Relaxed structures from a DFT study of the gas-phase reaction Hf(CH3)2Cp2 + Si(OH)(CH3)(OSiH3)2 → Hf(OSi(CH3)(OSiH3)2)(CH3)2Cp + CpH; second reactant: a molecular model of a silanol beside a methyl, surface modeled: a low-k organosilicate

They can include metastable forms and fragments. Learned potentials proposed many of the starting structures.

A free molecule (8 C, 20 H, 1 Hf, 3 O and 3 Si atoms, singlet), relaxed in ωB97X-D3(BJ):
35
pbc="F F F"
Hf 0.748 0.482 1.164
C 1.727 2.399 1.742
H 2.253 2.901 0.911
H 2.452 2.284 2.567
H 0.937 3.091 2.091
C -0.383 -0.055 3.008
H -0.978 -0.982 2.935
H 0.287 -0.163 3.881
H -1.087 0.768 3.235
C -1.98 2.384 -2.264
H -2.627 2.925 -1.556
H -2.549 2.209 -3.19
H -1.119 3.026 -2.503
Si -1.414 0.789 -1.534
O -0.617 1.003 -0.141
O -0.439 0.003 -2.596
Si -0.551 -1.425 -3.392
H -1.551 -1.343 -4.487
H 0.785 -1.735 -3.959
H -0.947 -2.517 -2.462
O -2.699 -0.196 -1.247
Si -3.044 -1.119 0.067
H -1.853 -1.917 0.467
H -4.146 -2.042 -0.295
H -3.454 -0.272 1.215
C 1.716 -1.83 1.403
H 1.244 -2.52 2.1
C 2.776 -0.937 1.7
H 3.252 -0.812 2.673
C 3.084 -0.208 0.524
H 3.845 0.566 0.433
C 2.213 -0.651 -0.505
H 2.174 -0.271 -1.527
C 1.368 -1.652 0.038
H 0.578 -2.183 -0.494

The reactants' complex (13 C, 26 H, 1 Hf, 3 O and 3 Si atoms, singlet), relaxed in ωB97X-D3(BJ):
46
pbc="F F F"
Hf 1.099 -0.244 1.556
C 0.558 1.955 1.292
H 1.04 2.574 0.516
H 1.048 2.267 2.239
H -0.491 2.283 1.387
C 1.812 -0.052 3.697
H 0.995 0.292 4.355
H 2.184 -1.001 4.122
H 2.634 0.68 3.784
C -0.795 -1.477 0.505
H -0.815 -1.548 -0.581
C -1.4 -0.46 1.284
H -1.963 0.385 0.896
C -1.127 -0.729 2.645
H -1.43 -0.113 3.493
C -0.376 -1.929 2.716
H -0.003 -2.396 3.627
C -0.171 -2.394 1.396
H 0.366 -3.297 1.11
C 2.589 0.26 -0.415
H 2.257 1.004 -1.136
C 2.282 -1.118 -0.461
H 1.692 -1.611 -1.233
C 2.883 -1.739 0.671
H 2.847 -2.799 0.918
C 3.565 -0.739 1.405
H 4.119 -0.891 2.33
C 3.368 0.498 0.747
H 3.738 1.468 1.081
C -2.059 3.078 -2.801
H -1.252 3.494 -3.423
H -2.156 3.701 -1.898
H -3.003 3.144 -3.363
Si -1.695 1.329 -2.346
O -0.26 1.14 -1.583
H -0.122 1.416 -0.665
O -2.916 0.75 -1.423
Si -3.912 -0.555 -1.496
H -5.008 -0.302 -2.466
H -4.484 -0.774 -0.147
H -3.161 -1.764 -1.923
O -1.56 0.391 -3.681
Si -0.471 -0.772 -4.084
H -0.96 -1.443 -5.312
H -0.351 -1.78 -2.998
H 0.866 -0.179 -4.338
